Relaxed surfaces of CuGaS2 (P-4m2)

Miller indices refer to the conventional cell with roughly a = 3.7 Å, c = 5.3 Å. A slab's termination, or an adsorbate's site, needn't be the most stable one. Unless it was free, the lattice is the bulk crystal's, which may come from another functional.

A (001) slab (6 Cu, 6 Ga and 12 S atoms), relaxed in r2SCAN:
24
Lattice="5.2573 0 0 0 5.2573 0 0 0 30.2527" pbc="T T F"
Cu 0 0 8.041
S 1.468 1.468 8.354
S 3.789 3.789 8.354
Ga 2.629 0 9.736
Ga 0 2.629 9.736
S 3.954 1.303 11.117
S 1.303 3.954 11.117
Cu 2.629 2.629 12.421
Cu 0 0 12.457
S 1.32 1.32 13.766
S 3.937 3.937 13.766
Ga 2.629 0 15.126
Ga 0 2.629 15.126
S 3.949 1.309 16.487
S 1.309 3.949 16.487
Cu 0 0 17.832
Cu 2.629 2.629 17.795
S 1.326 1.326 19.136
S 3.931 3.931 19.136
Ga 2.629 0 20.516
Ga 0 2.629 20.516
S 4.097 1.161 21.899
S 1.161 4.097 21.899
Cu 2.629 2.629 22.211

A (001) slab (3 Cu, 3 Ga and 6 S atoms), relaxed in r2SCAN with the first 4 atoms held:
12
Lattice="3.7175 0 0 0 3.7175 0 0 0 28.9278" pbc="T T F"
Cu 0 0 12.441
S 0 1.859 13.766
Ga 1.859 1.859 15.126
S 1.859 0 16.487
Cu 0 0 7.294
S 0 1.859 8.29
Ga 1.859 1.859 9.766
S 1.859 0 11.096
Cu 0 0 17.88
S 0 1.859 19.135
Ga 1.859 1.859 20.598
S 1.859 0 21.865

A (112) slab (7 Cu, 7 Ga and 14 S atoms), relaxed in r2SCAN:
28
Lattice="5.2573 0 0 0 7.5157 0 0 0 25.4359" pbc="T T F"
S 1.377 3.844 6.782
S 1.263 0.101 7.058
Ga 2.278 2.042 7.599
Cu 2.277 5.687 7.56
Cu 0.249 3.846 8.759
Ga 0.007 0.036 8.958
S 4.061 2.018 8.995
S 4.004 5.651 8.967
S 1.361 0.131 10.845
Cu 2.667 2.012 10.806
S 1.344 3.879 10.819
Ga 2.678 5.752 10.855
Cu 0.056 0.161 12.718
S 3.984 2.022 12.689
Ga 0.033 3.918 12.718
S 3.984 5.815 12.746
S 1.361 0.19 14.591
Ga 2.678 2.085 14.581
S 1.344 3.958 14.617
Cu 2.667 5.825 14.63
S 4.061 5.819 16.441
Ga 0.007 0.285 16.477
S 4.004 2.186 16.469
Cu 0.249 3.991 16.677
Ga 2.278 5.795 17.837
Cu 2.277 2.15 17.876
S 1.263 0.221 18.377
S 1.377 3.993 18.654

A (113) slab (14 Cu, 14 Ga and 28 S atoms), relaxed in r2SCAN with the first 22 atoms held:
56
Lattice="9.8967 0 0 -2.7928 10.1369 0 0 0 24.4979" pbc="T T F"
S 7.125 0.6 10.385
S 5.728 5.668 10.385
Ga 7.863 4.893 10.769
Ga 6.467 9.961 10.769
S 0.799 1.584 11.154
S -0.597 6.652 11.154
Cu 2.915 0.803 11.509
Cu 1.518 5.871 11.509
S 4.332 2.557 11.864
S 2.936 7.625 11.864
Ga 6.467 1.782 12.249
Ga 5.07 6.85 12.249
S 7.903 3.541 12.634
S 6.507 8.609 12.634
Cu 0.122 2.76 12.989
Cu -1.274 7.829 12.989
S 1.539 4.514 13.344
S 0.143 9.582 13.344
Ga 3.674 3.739 13.729
Ga 2.278 8.807 13.729
S 6.507 0.429 14.113
S 5.111 5.498 14.113
S 1.555 2.081 7.384
S 0.024 6.884 7.421
Cu 0.544 0.286 7.826
S 5.11 2.792 7.907
S 3.589 7.871 7.855
Ga 2.001 6.446 8.289
Ga 3.508 1.407 8.363
S 8.523 3.854 8.851
Cu 5.345 7.269 8.94
S 7.076 8.709 8.915
Cu 6.939 2.307 8.996
Ga -0.634 7.961 9.245
Ga 0.678 3.047 9.324
S 2.281 4.684 9.708
S 0.848 9.728 9.704
Cu 4.433 3.762 9.863
Cu 3.026 8.842 9.856
Cu 7.2 4.534 14.635
Cu 5.805 9.597 14.64
S 0.082 1.346 14.781
S -1.288 6.423 14.803
Ga 2.299 0.782 15.167
Ga 0.884 5.64 15.258
Cu 5.807 1.999 15.502
S 3.652 2.519 15.646
Cu 4.602 7.061 15.559
S 2.383 7.403 15.58
Ga -0.647 2.991 16.191
Ga -2.041 8.066 16.156
S 7.143 3.344 16.583
S 5.785 8.487 16.652
Cu 1.052 8.612 16.678
S 0.828 4.374 17.076
S -0.72 9.655 17.124
